Relaxed structures from a DFT study of a regular Si-Si bond near the interface of nitrided SiO2 on Si(001)

They can include metastable forms and reference structures, such as a clean host or a free molecule. Learned potentials proposed many of the starting structures, and made any amorphous part.

A reaction's end (H7N9O79Si169), relaxed in r2SCAN:
264
Lattice="12.1738 0 0 0 12.1738 0 0.1774 0.0424 29.7856" pbc="T T T"
O 0.743 5.771 0.13
O 4.858 9.85 0.169
O 7.212 2.594 0.304
Si 10.693 11.723 0.338
Si 1.609 0.29 0.372
Si 4.032 5.388 0.55
Si 8.76 3.051 0.558
O 1.289 3.413 0.64
Si 10.767 7.883 0.6
Si 6.356 10.368 0.611
Si 5.778 1.916 0.665
Si 8.485 7 0.734
Si 3.414 9.281 0.727
Si 0.074 6.341 1.558
Si 9.789 1.262 1.733
Si 1.411 2.213 1.747
Si 10.94 9.878 1.812
Si 4.853 3.668 1.898
Si 8.61 4.967 1.886
Si 3.756 7.293 1.876
Si 7.345 8.649 1.906
Si 6.1 0.04 2.001
Si 2.415 10.938 1.969
Si 11.641 1.845 3.097
Si 10.56 5.441 3.088
Si 1.838 6.756 3.122
Si 8.024 0.619 3.213
Si 3.079 2.975 3.247
Si 6.736 4.326 3.194
Si 5.555 7.921 3.244
Si 9.161 9.289 3.246
Si 0.592 10.305 3.247
Si 4.237 11.644 3.298
Si 9.854 7.329 4.44
Si 0.033 0.031 4.526
Si 7.378 2.477 4.527
Si 11.057 3.65 4.52
Si 2.431 4.886 4.485
Si 6.147 6.107 4.598
Si 1.248 8.507 4.584
Si 4.894 9.763 4.568
Si 3.7 1.251 4.682
Si 8.573 11.033 4.657
Si 1.835 0.628 5.945
Si 5.574 1.861 5.94
Si 9.207 3.081 5.884
Si 0.664 4.277 5.91
Si 4.271 5.492 5.88
Si 8.026 6.723 5.864
Si 11.595 7.922 5.913
Si 3.082 9.136 5.924
Si 6.718 10.386 5.937
Si 10.425 11.619 5.953
Si 7.374 8.539 7.245
Si 6.137 0.03 7.305
Si 9.802 1.272 7.281
Si 1.263 2.469 7.293
Si 4.917 3.687 7.266
Si 8.6 4.907 7.256
Si 12.213 6.103 7.266
Si 3.692 7.306 7.275
Si 11.014 9.76 7.277
Si 2.47 10.966 7.273
Si 7.983 0.635 8.634
Si 3.103 3.064 8.641
Si 6.75 4.307 8.609
Si 10.407 5.512 8.64
Si 1.861 6.705 8.634
Si 5.542 7.925 8.611
Si 9.178 9.157 8.627
Si 0.665 10.355 8.639
Si 4.292 11.586 8.634
Si 11.614 1.873 8.653
Si 12.231 0.02 9.977
Si 3.685 1.229 9.998
Si 7.367 2.471 9.963
Si 11.023 3.704 10.005
Si 2.492 4.894 10.004
Si 6.14 6.117 9.995
Si 9.78 7.335 9.998
Si 1.266 8.532 9.998
Si 4.917 9.755 9.979
Si 8.576 10.977 9.993
Si 5.537 1.844 11.303
Si 9.186 3.106 11.328
Si 6.737 10.378 11.342
Si 10.418 11.58 11.332
Si 1.856 0.624 11.37
Si 0.682 4.266 11.376
Si 4.304 5.55 11.366
Si 7.962 6.703 11.365
Si 11.609 7.946 11.353
Si 3.095 9.13 11.355
Si 9.839 1.269 12.627
Si 4.94 3.682 12.624
Si 6.14 0.043 12.698
Si 8.573 4.884 12.749
Si 12.24 6.117 12.684
Si 7.31 8.532 12.692
Si 10.997 9.77 12.729
Si 2.463 10.947 12.705
Si 1.262 2.43 12.767
Si 3.714 7.37 12.795
Si 8.022 0.747 13.958
Si 3.176 3.052 14.009
Si 9.136 9.129 14.02
Si 4.285 11.566 14.037
Si 11.565 1.835 14.12
Si 6.695 4.253 14.053
Si 10.474 5.445 14.051
Si 1.837 6.723 14.103
Si 0.652 10.343 14.118
Si 5.558 7.978 14.175
Si 9.758 7.26 15.34
Si 8.456 11.038 15.252
Si 3.768 1.233 15.382
Si 7.426 2.499 15.434
Si 2.518 4.842 15.351
Si 10.954 3.648 15.522
Si 6.149 6.055 15.454
Si 4.957 9.874 15.538
Si 12.219 12.171 15.497
Si 1.212 8.526 15.551
Si 5.776 1.306 16.627
Si 8.86 3.991 16.638
H 10.892 9.581 16.585
Si 10.342 11.204 16.579
Si 1.867 0.914 16.732
Si 0.843 3.883 16.665
Si 4.175 5.82 16.703
Si 7.978 6.757 16.722
Si 6.596 11.216 16.689
Si 11.394 8.05 16.807
Si 3.198 8.887 16.798
O 3.691 7.349 17.03
O 7.298 8.385 16.992
O 1.377 2.411 17.212
O 0.718 4.889 17.944
H 5.553 1.785 18.019
O 2.288 12.153 18.018
O 8.952 3.541 18.244
O 4.259 5.163 18.203
H 11.09 1.937 18.339
N 7.228 10.782 18.312
N 10.007 11.163 18.262
N 3.03 9.49 18.439
O 0.421 10.407 18.429
Si 7.081 9.054 18.457
Si 1.968 10.78 18.825
H 11.396 1.707 18.975
Si 8.412 6.655 19.023
O 5.593 8.748 18.994
Si 8.51 11.673 19.033
O 8.333 1.134 19.103
Si 11.177 7.474 19.265
Si 11.241 10.529 19.311
O 8.143 8.253 19.415
Si 8.397 2.726 19.507
Si 0.851 5.235 19.513
O 7.173 5.783 19.58
Si 4.108 8.739 19.596
Si 3.835 5.588 19.716
N 9.967 6.211 19.684
O 0.443 6.813 19.664
O 3.755 7.193 19.938
O 6.899 3.205 19.976
O 2.353 4.999 20.051
N 10.979 8.992 20.122
O 11.906 4.365 20.297
O 1.973 11.021 20.422
O 11.335 11.702 20.434
Si 6.549 4.682 20.575
O 8.741 11.233 20.584
Si 10.378 4.788 20.704
O 4.949 4.899 20.674
N 9.411 3.286 20.822
O 4.066 9.62 20.965
Si 10.056 11.685 21.445
Si 2.932 10.563 21.643
Si 10.713 8.992 21.85
O 7.329 4.965 21.974
O 9.83 0.9 22.137
O 10.489 5.338 22.249
Si 9.304 2.406 22.337
O 9.417 8.149 22.297
O 3.479 11.932 22.301
O 10.418 10.485 22.438
O 12.023 8.477 22.648
O 2.172 9.688 22.758
O 7.836 2.239 23.047
O 5.842 0.498 23.096
O 10.364 3.016 23.378
Si 7.023 5.634 23.409
Si 10.978 4.496 23.548
O 5.426 5.514 23.479
Si 4.301 0.313 23.564
O 0.411 4.437 23.617
O 7.392 7.206 23.561
Si 0.962 9.112 23.642
Si 8.705 8.145 23.765
Si 6.981 1.226 23.999
O 2.88 5.244 24.018
O 3.845 1.768 24.154
O 8.369 9.64 24.322
O 7.922 0.073 24.579
O 7.77 4.783 24.569
O 1.446 7.92 24.618
O 0.393 10.295 24.572
Si 1.557 4.638 24.726
Si 4.354 5.426 24.652
H 9.602 7.505 24.719
O 4.138 11.392 24.747
O 10.36 5.057 24.927
O 10.289 11.432 25.084
O 6.174 1.952 25.246
Si 8.73 10.989 25.162
Si 4.616 2.453 25.44
O 4.644 4.075 25.5
O 4.507 6.783 25.519
O 1.866 3.289 25.554
Si 8.967 4.645 25.658
Si 11.668 10.923 25.746
O 1.075 5.649 25.868
O 5.348 9.386 25.892
Si 0.892 7.224 25.972
Si 4.344 10.647 26.149
O 11.495 7.453 26.224
O 9.049 3.143 26.257
Si 5.256 7.861 26.471
O 0.352 12.067 26.492
O 2.964 9.994 26.718
O 8.364 10.761 26.717
O 6.739 7.362 26.796
N 3.759 2.036 26.899
O 8.714 5.652 26.876
O 11.269 9.887 26.914
Si 2.281 2.932 27.081
O 1.693 7.762 27.254
O 9.212 8.203 27.263
Si 10.81 8.41 27.326
O 4.843 11.74 27.254
O 10.789 1.489 27.481
Si 8.143 7.016 27.495
Si 9.387 2.268 27.587
Si 2.859 8.733 27.743
Si 12.236 0.85 27.769
H 7.259 1.347 27.786
O 1.144 2.03 27.75
O 4.293 7.959 27.775
N 8.225 1.05 27.853
Si 4.201 0.841 28.049
O 2.34 4.249 28.049
Si 8.437 11.552 28.128
O 9.532 3.316 28.834
O 11.345 8.092 28.803
O 9.857 11.329 28.902
O 2.94 0.409 28.972
O 5.34 1.479 29.007
O 7.287 10.857 29.029
O 7.919 6.807 29.068
H 5.116 5.629 29.174
O 2.551 9.19 29.248
N 0.206 0.107 29.349
Si 2.091 4.705 29.604

A reaction's end (H7N9O79Si169), relaxed in r2SCAN:
264
Lattice="12.1738 0 0 0 12.1738 0 0.1774 0.0424 29.7856" pbc="T T T"
O 0.743 5.77 0.128
O 4.859 9.849 0.169
O 7.213 2.594 0.303
Si 10.696 11.72 0.335
Si 1.611 0.288 0.368
Si 4.03 5.385 0.548
Si 8.763 3.048 0.555
O 1.285 3.412 0.639
Si 10.766 7.882 0.596
Si 6.358 10.365 0.609
Si 5.78 1.915 0.663
Si 8.485 6.998 0.729
Si 3.414 9.281 0.723
Si 0.073 6.341 1.555
Si 9.79 1.259 1.731
Si 1.41 2.21 1.745
Si 10.94 9.876 1.811
Si 4.853 3.667 1.897
Si 8.61 4.965 1.882
Si 3.754 7.292 1.873
Si 7.345 8.646 1.904
Si 6.102 0.038 1.999
Si 2.416 10.938 1.967
Si 11.64 1.845 3.096
Si 10.558 5.443 3.086
Si 1.836 6.758 3.12
Si 8.024 0.619 3.213
Si 3.077 2.974 3.245
Si 6.736 4.326 3.193
Si 5.553 7.921 3.241
Si 9.16 9.289 3.245
Si 0.591 10.305 3.245
Si 4.237 11.645 3.296
Si 9.851 7.331 4.44
Si 0.031 0.031 4.526
Si 7.376 2.478 4.528
Si 11.052 3.651 4.517
Si 2.426 4.886 4.481
Si 6.145 6.108 4.597
Si 1.247 8.509 4.583
Si 4.892 9.764 4.566
Si 3.698 1.251 4.682
Si 8.572 11.033 4.658
Si 1.833 0.629 5.945
Si 5.572 1.864 5.941
Si 9.203 3.084 5.885
Si 0.657 4.281 5.908
Si 4.266 5.492 5.876
Si 8.023 6.727 5.864
Si 11.594 7.925 5.914
Si 3.08 9.139 5.923
Si 6.715 10.387 5.937
Si 10.423 11.62 5.954
Si 7.371 8.541 7.247
Si 6.131 0.031 7.306
Si 9.799 1.274 7.282
Si 1.255 2.473 7.289
Si 4.912 3.691 7.267
Si 8.596 4.911 7.256
Si 12.21 6.106 7.268
Si 3.686 7.306 7.27
Si 11.013 9.762 7.28
Si 2.466 10.968 7.276
Si 7.978 0.634 8.633
Si 3.091 3.072 8.636
Si 6.745 4.316 8.611
Si 10.402 5.518 8.641
Si 1.858 6.714 8.635
Si 5.534 7.922 8.606
Si 9.176 9.162 8.63
Si 0.663 10.359 8.644
Si 4.287 11.589 8.639
Si 11.611 1.875 8.655
Si 12.225 0.023 9.984
Si 3.663 1.238 9.994
Si 7.359 2.473 9.956
Si 11.022 3.709 10.003
Si 2.491 4.903 10.003
Si 6.141 6.127 10.003
Si 9.781 7.342 10.005
Si 1.261 8.537 10.007
Si 4.902 9.744 9.975
Si 8.573 10.981 9.998
Si 5.518 1.856 11.287
Si 9.18 3.103 11.318
Si 6.728 10.352 11.328
Si 10.415 11.581 11.344
Si 1.847 0.624 11.383
Si 0.681 4.282 11.373
Si 4.303 5.562 11.371
Si 7.961 6.726 11.377
Si 11.604 7.959 11.366
Si 3.085 9.137 11.368
Si 9.829 1.279 12.63
Si 4.941 3.691 12.631
Si 6.072 12.19 12.635
Si 8.595 4.891 12.73
Si 0.075 6.13 12.691
Si 7.329 8.549 12.73
Si 2.43 10.941 12.73
Si 1.258 2.45 12.76
Si 3.706 7.373 12.808
Si 10.989 9.775 12.752
Si 7.962 0.652 13.858
Si 3.175 3.062 14.014
Si 6.712 4.323 14.046
Si 10.473 5.465 14.047
Si 4.264 11.562 14.042
Si 11.579 1.835 14.122
Si 1.834 6.736 14.128
Si 9.149 9.152 14.083
Si 5.552 7.992 14.182
Si 0.63 10.33 14.161
Si 7.247 2.402 15.261
Si 8.507 11.086 15.286
Si 3.753 1.236 15.383
Si 2.521 4.847 15.364
Si 9.786 7.262 15.362
Si 11.004 3.678 15.508
Si 6.144 6.081 15.486
Si 12.215 12.173 15.503
Si 1.181 8.511 15.591
Si 4.95 9.883 15.552
H 8.686 2.549 15.898
Si 1.85 0.915 16.736
Si 5.745 1.271 16.66
Si 0.863 3.89 16.698
Si 8.922 4.086 16.69
Si 4.165 5.824 16.725
Si 7.955 6.862 16.73
Si 6.619 11.206 16.701
Si 10.189 11.922 16.672
Si 3.182 8.89 16.806
H 9.834 1.183 16.877
Si 11.383 8.029 16.88
H 10.806 9.398 16.926
O 3.694 7.356 17.041
O 7.298 8.441 17.013
O 1.343 2.402 17.244
H 5.583 1.87 18.01
O 0.739 4.886 17.981
O 2.306 12.156 18.012
O 8.935 3.459 18.214
O 4.24 5.163 18.222
N 9.972 11.201 18.253
N 3.022 9.494 18.447
O 0.426 10.43 18.406
N 7.197 10.79 18.351
Si 7.065 9.07 18.5
Si 1.959 10.79 18.826
Si 8.411 6.66 19.037
O 5.579 8.72 19.007
Si 8.5 11.659 19.074
O 8.283 1.116 19.177
Si 11.213 10.517 19.242
Si 11.198 7.434 19.255
O 8.127 8.25 19.439
Si 8.378 2.707 19.529
Si 0.854 5.208 19.559
O 7.164 5.776 19.554
Si 4.09 8.736 19.605
Si 3.821 5.587 19.74
N 9.957 6.18 19.685
O 0.439 6.774 19.747
O 3.723 7.191 19.95
O 6.886 3.217 19.974
O 2.357 4.969 20.093
N 10.976 8.974 20.083
O 11.894 4.323 20.307
O 1.976 11.033 20.422
O 11.334 11.67 20.399
Si 6.547 4.694 20.575
O 8.739 11.196 20.615
Si 10.372 4.773 20.713
O 4.951 4.914 20.69
N 9.406 3.272 20.82
O 4.064 9.621 20.97
Si 10.082 11.66 21.433
Si 2.931 10.571 21.642
Si 10.736 8.982 21.814
O 7.342 4.98 21.962
O 9.853 0.879 22.126
Si 9.323 2.38 22.334
O 10.486 5.325 22.255
O 9.436 8.145 22.276
O 3.483 11.939 22.299
O 10.457 10.467 22.43
O 12.046 8.46 22.615
O 2.178 9.7 22.764
O 7.855 2.224 23.046
O 5.847 0.505 23.088
O 10.385 2.998 23.369
Si 7.041 5.637 23.405
Si 10.988 4.481 23.548
O 5.444 5.518 23.481
Si 4.308 0.317 23.56
O 0.422 4.437 23.613
O 7.419 7.205 23.56
Si 0.962 9.104 23.626
Si 8.736 8.143 23.748
Si 6.988 1.22 23.996
O 2.894 5.237 24.009
O 3.852 1.772 24.152
O 8.392 9.634 24.313
O 7.916 0.06 24.58
O 7.785 4.773 24.557
Si 4.366 5.426 24.648
O 1.447 7.915 24.607
O 0.381 10.279 24.562
Si 1.57 4.637 24.72
H 9.638 7.504 24.698
O 4.151 11.397 24.744
O 10.372 5.035 24.931
O 10.291 11.44 25.082
O 6.183 1.952 25.242
Si 8.737 10.982 25.158
Si 4.625 2.454 25.438
O 1.874 3.288 25.549
O 4.655 4.076 25.5
O 4.508 6.784 25.514
Si 8.973 4.633 25.655
Si 11.668 10.916 25.737
O 1.095 5.649 25.864
O 5.356 9.386 25.89
Si 0.9 7.222 25.964
Si 4.353 10.648 26.145
O 11.502 7.441 26.223
O 9.049 3.131 26.255
Si 5.26 7.861 26.467
O 0.357 12.054 26.487
O 2.971 9.997 26.712
O 8.37 10.751 26.713
O 6.74 7.355 26.793
N 3.766 2.036 26.896
O 8.713 5.641 26.87
O 11.264 9.879 26.903
Si 2.286 2.928 27.076
O 1.696 7.768 27.246
O 9.215 8.191 27.255
Si 10.813 8.402 27.319
O 4.85 11.739 27.253
O 10.793 1.479 27.477
Si 8.144 7.007 27.489
Si 9.39 2.258 27.584
O 1.148 2.021 27.74
Si 2.863 8.736 27.737
Si 12.241 0.841 27.762
H 7.262 1.337 27.78
O 4.296 7.96 27.771
N 8.228 1.041 27.852
Si 4.206 0.84 28.047
O 2.339 4.242 28.048
Si 8.44 11.542 28.124
O 9.536 3.307 28.831
O 11.346 8.093 28.8
O 9.86 11.322 28.9
O 2.944 0.408 28.97
O 5.343 1.478 29.007
O 7.291 10.848 29.026
O 7.922 6.801 29.063
H 5.115 5.628 29.173
O 2.554 9.193 29.242
N 0.209 0.103 29.344
Si 2.089 4.701 29.602

A reaction's end (H7N9O79Si169), relaxed in r2SCAN:
264
Lattice="12.1738 0 0 0 12.1738 0 0.1774 0.0424 29.7856" pbc="T T T"
O 0.747 5.765 0.129
O 4.862 9.843 0.166
O 7.216 2.59 0.305
Si 10.697 11.717 0.332
Si 1.613 0.285 0.367
Si 8.765 3.044 0.555
O 1.288 3.406 0.64
Si 4.034 5.379 0.55
Si 10.767 7.876 0.593
Si 6.36 10.36 0.608
Si 5.782 1.911 0.665
Si 8.487 6.992 0.728
Si 3.415 9.276 0.72
Si 0.075 6.337 1.556
Si 9.793 1.255 1.733
Si 1.412 2.205 1.747
Si 10.944 9.871 1.807
Si 4.855 3.661 1.902
Si 8.612 4.96 1.884
Si 3.757 7.287 1.872
Si 7.349 8.641 1.904
Si 6.105 0.033 2
Si 2.42 10.934 1.965
Si 11.643 1.839 3.1
Si 10.56 5.438 3.089
Si 1.84 6.753 3.122
Si 8.027 0.614 3.216
Si 6.739 4.321 3.196
Si 5.556 7.916 3.241
Si 9.166 9.282 3.245
Si 0.596 10.3 3.245
Si 3.079 2.967 3.25
Si 4.242 11.639 3.298
Si 9.857 7.325 4.445
Si 0.036 0.024 4.53
Si 7.38 2.473 4.532
Si 11.056 3.647 4.521
Si 2.43 4.881 4.485
Si 6.149 6.103 4.599
Si 1.253 8.504 4.585
Si 4.899 9.758 4.568
Si 3.702 1.244 4.688
Si 8.58 11.026 4.659
Si 5.575 1.86 5.949
Si 9.208 3.078 5.89
Si 0.662 4.276 5.912
Si 4.27 5.487 5.881
Si 8.027 6.721 5.868
Si 11.603 7.916 5.918
Si 3.088 9.133 5.927
Si 6.724 10.378 5.939
Si 1.838 0.619 5.953
Si 10.43 11.612 5.96
Si 6.142 0.022 7.306
Si 9.805 1.268 7.286
Si 1.262 2.468 7.293
Si 4.917 3.69 7.276
Si 8.602 4.908 7.262
Si 0.047 6.1 7.278
Si 3.693 7.301 7.277
Si 7.376 8.533 7.255
Si 11.021 9.752 7.285
Si 2.473 10.956 7.286
Si 7.985 0.628 8.637
Si 3.094 3.07 8.646
Si 6.753 4.314 8.621
Si 10.409 5.515 8.648
Si 1.871 6.707 8.649
Si 5.539 7.914 8.617
Si 9.185 9.149 8.635
Si 4.301 11.581 8.64
Si 11.619 1.869 8.657
Si 0.67 10.338 8.658
Si 0.062 0.014 9.979
Si 3.686 1.233 9.989
Si 7.369 2.469 9.961
Si 11.031 3.705 10.006
Si 2.508 4.902 10.025
Si 6.152 6.123 10.021
Si 9.789 7.335 10.02
Si 1.262 8.514 10.035
Si 4.904 9.736 9.985
Si 8.58 10.969 9.996
Si 5.531 1.856 11.297
Si 9.193 3.095 11.322
Si 6.734 10.345 11.328
Si 10.425 11.571 11.334
Si 1.872 0.607 11.364
Si 0.683 4.289 11.381
Si 4.328 5.544 11.403
Si 7.974 6.722 11.398
Si 11.601 7.933 11.405
Si 3.088 9.13 11.389
Si 9.84 1.262 12.62
Si 6.088 12.184 12.629
Si 1.312 2.446 12.714
Si 4.987 3.678 12.679
Si 8.59 4.874 12.745
Si 7.342 8.555 12.745
Si 2.425 10.943 12.747
Si 12.219 6.096 12.755
Si 3.714 7.363 12.824
Si 10.999 9.78 12.761
Si 7.963 0.662 13.853
Si 11.649 1.819 14.041
Si 3.189 3.059 14.018
Si 4.277 11.558 14.031
Si 6.772 4.254 14.111
Si 10.419 5.418 14.127
Si 1.83 6.743 14.141
Si 9.161 9.186 14.098
Si 5.569 7.982 14.197
Si 0.613 10.362 14.196
Si 8.53 11.134 15.309
Si 3.764 1.226 15.372
Si 7.412 2.363 15.358
Si 2.528 4.855 15.362
Si 9.79 7.291 15.374
Si 12.187 0.058 15.533
Si 11.047 3.569 15.495
Si 6.167 6.05 15.497
Si 1.182 8.529 15.598
Si 4.961 9.888 15.552
Si 5.758 1.287 16.623
Si 1.877 0.92 16.73
Si 9.364 2.416 16.676
Si 0.892 3.879 16.702
Si 4.173 5.826 16.728
Si 7.934 6.975 16.724
Si 6.62 11.229 16.696
Si 10.114 12.181 16.7
Si 3.188 8.897 16.806
Si 11.379 8.072 16.884
H 10.792 9.441 16.945
O 3.712 7.365 17.032
O 7.254 8.492 17.015
O 1.438 2.423 17.254
H 5.58 1.85 17.988
O 0.719 4.876 17.98
O 2.329 12.158 18.005
O 9.006 3.224 18.105
O 4.23 5.17 18.226
N 9.962 11.345 18.252
N 3.009 9.494 18.449
O 0.414 10.48 18.387
N 7.184 10.805 18.359
Si 7.042 9.101 18.52
Si 1.954 10.802 18.819
H 11.586 2.133 18.875
Si 8.411 6.685 19.021
O 5.568 8.726 19.029
Si 8.472 11.666 19.103
H 11.489 1.493 19.238
Si 11.192 7.463 19.239
Si 11.196 10.57 19.213
O 8.198 1.095 19.296
O 8.135 8.28 19.416
Si 8.379 2.7 19.51
O 7.144 5.839 19.546
Si 0.842 5.227 19.552
Si 4.072 8.743 19.612
Si 3.81 5.596 19.741
N 9.95 6.204 19.676
O 0.433 6.797 19.724
O 6.902 3.285 19.891
O 3.707 7.199 19.954
O 2.343 4.982 20.09
N 10.963 9.011 20.053
O 11.885 4.359 20.32
O 1.965 11.042 20.416
O 11.336 11.677 20.413
Si 6.545 4.731 20.548
O 8.751 11.145 20.619
Si 10.36 4.803 20.712
O 4.948 4.928 20.685
N 9.39 3.303 20.8
O 4.049 9.631 20.975
Si 10.076 11.661 21.437
Si 2.916 10.584 21.641
Si 10.73 9.004 21.791
O 7.339 4.991 21.941
O 9.825 0.894 22.091
O 9.425 8.17 22.249
Si 9.307 2.399 22.311
O 10.47 5.344 22.259
O 3.47 11.95 22.299
O 10.466 10.481 22.442
O 12.04 8.466 22.584
O 2.163 9.712 22.762
O 7.843 2.236 23.031
O 5.841 0.509 23.081
O 10.378 3.005 23.342
Si 7.045 5.639 23.391
Si 10.983 4.486 23.54
O 5.448 5.52 23.474
O 7.428 7.206 23.55
Si 4.303 0.323 23.557
O 0.418 4.441 23.607
Si 0.946 9.104 23.612
Si 8.739 8.153 23.728
Si 6.984 1.226 23.985
O 2.894 5.236 24
O 3.85 1.777 24.151
O 8.388 9.639 24.305
O 7.791 4.769 24.538
O 7.917 0.068 24.566
Si 4.366 5.428 24.639
O 1.428 7.909 24.586
O 0.364 10.27 24.558
Si 1.569 4.639 24.712
H 9.657 7.517 24.666
O 4.15 11.4 24.74
O 10.372 5.028 24.931
O 10.285 11.445 25.084
O 6.182 1.956 25.234
Si 8.731 10.988 25.152
Si 4.625 2.458 25.435
O 1.873 3.291 25.544
O 4.656 4.081 25.494
O 4.506 6.789 25.501
Si 8.969 4.629 25.647
Si 11.66 10.912 25.736
O 1.098 5.651 25.858
O 5.353 9.389 25.887
Si 0.892 7.224 25.953
Si 4.353 10.653 26.142
O 11.494 7.436 26.217
O 9.044 3.129 26.251
Si 5.255 7.862 26.461
O 0.353 12.048 26.485
O 2.971 10.005 26.711
O 8.36 10.755 26.707
O 6.732 7.354 26.794
N 3.768 2.041 26.894
O 8.701 5.639 26.859
O 11.255 9.875 26.902
Si 2.284 2.929 27.072
O 1.687 7.781 27.23
O 9.209 8.188 27.247
O 4.851 11.744 27.249
Si 10.806 8.396 27.315
O 10.793 1.48 27.473
Si 8.139 7.003 27.485
Si 9.389 2.257 27.582
O 1.148 2.018 27.732
Si 2.858 8.74 27.731
Si 12.24 0.838 27.759
H 7.261 1.337 27.783
O 4.287 7.958 27.762
N 8.227 1.04 27.852
Si 4.206 0.844 28.045
O 2.335 4.241 28.047
Si 8.439 11.541 28.121
O 9.536 3.305 28.83
O 11.34 8.083 28.794
O 9.86 11.322 28.896
O 2.944 0.41 28.968
O 5.343 1.479 29.007
O 7.292 10.844 29.025
O 7.926 6.794 29.06
H 5.118 5.62 29.175
O 2.553 9.189 29.239
N 0.21 0.102 29.342
Si 2.091 4.696 29.603
